Relaxed structures: I4/mmm Ba3In2O6(001) on Pbca PdSe2(001)

2 cells of Ba3In2O6(001) on 1 of PdSe2(001), with [110] along [100]; the film is strained by −0.5% and −2.6% in the plane and +1.3% along its normal. The learned potential PET-MAD placed the film on the substrate, for up to three pairs of terminations. DFT then relaxed up to 6 Å on each side of the interface, with the rest of the substrate held and the rest of the film rigid, and the same atoms of each slab alone.

The interface (18 Ba, 12 In, 36 O, 12 Pd and 24 Se atoms), relaxed in r2SCAN+rVV10:
102
Lattice="5.7768 0 0 0 5.9009 0 0 0 67.2" pbc="T T F"
Se 3.528 2.279 6.755
Se 5.144 5.23 6.755
Pd 2.916 0.036 7.54
Pd 5.754 2.988 7.545
Se 0.643 0.716 8.199
Se 2.252 3.667 8.2
Se 3.531 0.692 10.566
Se 5.135 3.641 10.567
Pd 0 0 11.271
Pd 2.888 2.95 11.271
Se 0.646 2.25 11.993
Se 2.242 5.2 11.993
Se 3.534 2.25 14.421
Se 5.131 5.2 14.421
Pd 2.888 0 15.143
Pd 0 2.95 15.143
Se 0.646 0.701 15.865
Se 2.242 3.651 15.865
Se 3.534 0.701 18.294
Se 5.131 3.651 18.294
Pd 0 0 19.016
Pd 2.888 2.95 19.016
Se 0.646 2.25 19.738
Se 2.242 5.2 19.738
Se 3.534 2.25 22.166
Se 5.131 5.2 22.166
Pd 2.888 0 22.888
Pd 0 2.95 22.888
Se 0.646 0.7 23.605
Se 2.242 3.652 23.606
Se 3.519 0.724 25.973
Se 5.104 3.7 26.001
Pd 0.005 0.022 26.704
Pd 2.864 2.983 26.687
Se 0.632 2.266 27.38
Se 2.256 5.22 27.523
O 4.641 1.052 29.989
O 1.718 4.173 29.97
Ba 4.72 4.222 30.155
Ba 1.847 1.23 30.355
In 4.701 1.207 32.04
In 1.802 4.173 32.049
O 0.367 2.682 32.443
O 3.243 2.686 32.404
O 0.367 5.641 32.492
O 3.237 5.643 32.484
Ba 1.805 1.217 34.292
Ba 4.69 4.16 34.264
O 0.361 2.689 36.098
O 3.246 2.69 36.099
O 0.358 5.641 36.099
O 3.249 5.64 36.098
In 4.692 1.215 36.513
In 1.803 4.166 36.513
Ba 1.803 1.217 38.275
Ba 4.691 4.167 38.275
O 4.69 1.215 38.606
O 1.802 4.166 38.606
O 1.802 1.213 40.848
O 4.691 4.164 40.848
Ba 4.691 1.216 41.179
Ba 1.803 4.167 41.179
In 1.802 1.215 42.941
In 4.691 4.165 42.941
O 0.359 2.691 43.356
O 3.248 2.689 43.356
O 0.359 5.639 43.356
O 3.247 5.641 43.356
Ba 4.69 1.215 45.182
Ba 1.802 4.165 45.182
O 0.358 2.69 47.009
O 3.249 2.689 47.008
O 0.361 5.64 47.008
O 3.246 5.641 47.009
In 1.803 1.215 47.423
In 4.692 4.166 47.423
Ba 4.691 1.217 49.185
Ba 1.803 4.167 49.185
O 1.802 1.215 49.516
O 4.69 4.166 49.516
O 4.691 1.213 51.758
O 1.802 4.164 51.758
Ba 1.803 1.216 52.089
Ba 4.691 4.167 52.089
In 4.691 1.215 53.851
In 1.802 4.165 53.851
O 0.359 2.689 54.267
O 3.247 2.691 54.266
O 0.359 5.641 54.266
O 3.248 5.639 54.267
Ba 1.802 1.214 56.096
Ba 4.69 4.165 56.096
O 0.362 2.692 57.923
O 3.246 2.69 57.921
O 0.358 5.641 57.921
O 3.251 5.643 57.923
In 4.694 1.218 58.342
In 1.806 4.168 58.342
Ba 1.808 1.216 60.103
Ba 4.696 4.166 60.103
O 4.694 1.221 60.412
O 1.805 4.171 60.412

The strained slab of I4/mmm Ba3In2O6(001) alone (18 Ba, 12 In and 36 O atoms), relaxed in r2SCAN+rVV10:
66
Lattice="5.7768 0 0 0 5.9009 0 0 0 44.8" pbc="T T F"
O 4.692 1.137 7.171
O 1.795 4.189 7.169
Ba 1.802 1.211 7.478
Ba 4.692 4.212 7.476
In 4.691 1.218 9.239
In 1.801 4.167 9.239
O 3.242 2.686 9.65
O 0.358 2.689 9.652
O 0.355 5.638 9.673
O 3.248 5.637 9.667
Ba 1.799 1.214 11.486
Ba 4.685 4.161 11.488
O 0.356 2.687 13.316
O 3.241 2.688 13.318
O 0.353 5.638 13.318
O 3.244 5.637 13.316
In 4.687 1.213 13.731
In 1.798 4.163 13.731
Ba 1.798 1.214 15.494
Ba 4.686 4.165 15.494
O 4.685 1.213 15.825
O 1.797 4.163 15.825
O 1.797 1.21 18.067
O 4.686 4.161 18.067
Ba 4.686 1.214 18.398
Ba 1.798 4.164 18.398
In 1.797 1.212 20.16
In 4.686 4.162 20.16
O 0.354 2.688 20.575
O 3.243 2.686 20.575
O 0.354 5.637 20.575
O 3.242 5.638 20.575
Ba 4.685 1.212 22.401
Ba 1.797 4.163 22.401
O 0.353 2.688 24.228
O 3.244 2.687 24.227
O 0.356 5.637 24.227
O 3.241 5.638 24.228
In 1.798 1.213 24.642
In 4.687 4.163 24.642
Ba 4.686 1.214 26.404
Ba 1.798 4.165 26.404
O 1.797 1.213 26.735
O 4.685 4.163 26.735
O 4.686 1.21 28.977
O 1.797 4.161 28.977
Ba 1.798 1.214 29.308
Ba 4.686 4.164 29.308
In 4.686 1.212 31.07
In 1.797 4.162 31.07
O 0.354 2.686 31.485
O 3.242 2.688 31.485
O 0.354 5.638 31.485
O 3.243 5.637 31.485
Ba 1.797 1.212 33.315
Ba 4.685 4.162 33.315
O 0.357 2.689 35.142
O 3.241 2.688 35.139
O 0.353 5.638 35.139
O 3.245 5.64 35.142
In 4.689 1.215 35.561
In 1.801 4.166 35.561
Ba 1.803 1.213 37.322
Ba 4.691 4.163 37.322
O 4.689 1.218 37.631
O 1.8 4.169 37.631
